Relaxed point defects in CdGaSbTe (R3m)

Each is one defect in a periodic cell, named by the atoms that it adds and removes. Nearby atoms may have rearranged, and its site needn't be the most stable one. Unless it was free, the lattice is the bulk crystal's, which may come from another functional.

Al in place of one Ga atom (AlCd23Ga22Sb23Te23), relaxed in r2SCAN+rVV10:
92
Lattice="0 2.5511 14.8205 13.2561 -2.5511 7.4103 11.0468 11.4801 0" pbc="T T T"
Sb 4.417 -0.001 2.799
Sb 6.631 3.83 2.794
Sb 8.84 7.655 2.798
Sb 13.257 7.656 2.799
Sb 11.048 11.48 2.798
Ga 4.417 2.549 3.595
Ga 8.835 2.55 3.597
Ga 6.627 6.375 3.602
Ga 11.044 6.371 3.595
Ga 13.25 10.201 3.607
Te 11.05 -1.276 6.255
Te 13.26 2.548 6.26
Te 4.428 2.55 6.255
Te 8.844 2.552 6.257
Te 6.633 6.377 6.261
Te 11.054 6.374 6.254
Te 15.47 6.376 6.259
Te 8.846 10.202 6.262
Te 13.26 10.204 6.265
Te 17.68 10.205 6.26
Cd 13.258 -2.54 7.433
Cd 2.222 1.277 7.432
Cd 6.636 1.276 7.429
Cd 11.051 1.274 7.429
Cd 15.469 1.273 7.43
Cd 4.423 5.1 7.429
Cd 8.843 5.101 7.426
Cd 13.262 5.099 7.428
Cd 17.681 5.101 7.428
Cd 11.053 8.92 7.432
Cd 15.471 8.928 7.428
Cd 19.889 8.929 7.428
Sb 2.214 1.276 10.208
Sb 6.636 1.271 10.205
Sb 11.05 1.277 10.206
Sb 15.468 1.278 10.207
Sb 4.42 5.105 10.207
Sb 8.833 5.096 10.202
Sb 13.259 5.099 10.205
Sb 17.678 5.102 10.205
Sb 11.046 8.927 10.207
Sb 15.468 8.931 10.205
Sb 19.887 8.931 10.205
Ga 8.839 -0.005 11.012
Ga 13.253 -0.003 11.007
Ga 2.207 3.823 11.005
Ga 6.621 3.817 11.007
Ga 11.04 3.824 11.01
Ga 15.463 3.824 11.012
Ga 8.835 7.641 11.004
Ga 13.252 7.647 11.002
Ga 17.672 7.65 11.005
Ga 22.089 7.651 11.013
Ga 15.467 11.479 11.007
Al 11.042 11.476 11.055
Te 8.849 -0.002 13.67
Te 13.266 -0.002 13.668
Te 2.214 3.826 13.668
Te 6.631 3.827 13.668
Te 11.05 3.829 13.67
Te 15.469 3.826 13.672
Te 8.843 7.653 13.666
Te 13.262 7.653 13.664
Te 17.679 7.654 13.666
Te 11.058 11.477 13.694
Te 15.478 11.485 13.669
Cd 8.841 2.549 14.837
Cd 13.259 2.549 14.838
Cd 4.422 2.555 14.842
Cd 6.634 6.378 14.838
Cd 11.052 6.38 14.837
Cd 15.471 6.378 14.838
Cd 19.889 6.378 14.838
Cd 8.833 10.198 14.844
Cd 13.286 10.196 14.845
Cd 17.686 10.203 14.839
Cd 22.105 10.201 14.843
Sb 8.837 2.554 17.615
Sb 13.257 2.552 17.616
Sb 11.05 6.378 17.614
Sb 15.468 6.376 17.616
Sb 19.888 6.378 17.616
Sb 17.669 10.205 17.617
Sb 22.09 10.201 17.618
Ga 6.623 1.271 18.421
Ga 11.04 1.268 18.413
Ga 13.253 5.098 18.421
Ga 17.672 5.098 18.422
Ga 15.458 8.923 18.419
Ga 19.872 8.927 18.416
Te 17.678 5.1 21.081
Te 19.89 8.93 21.077
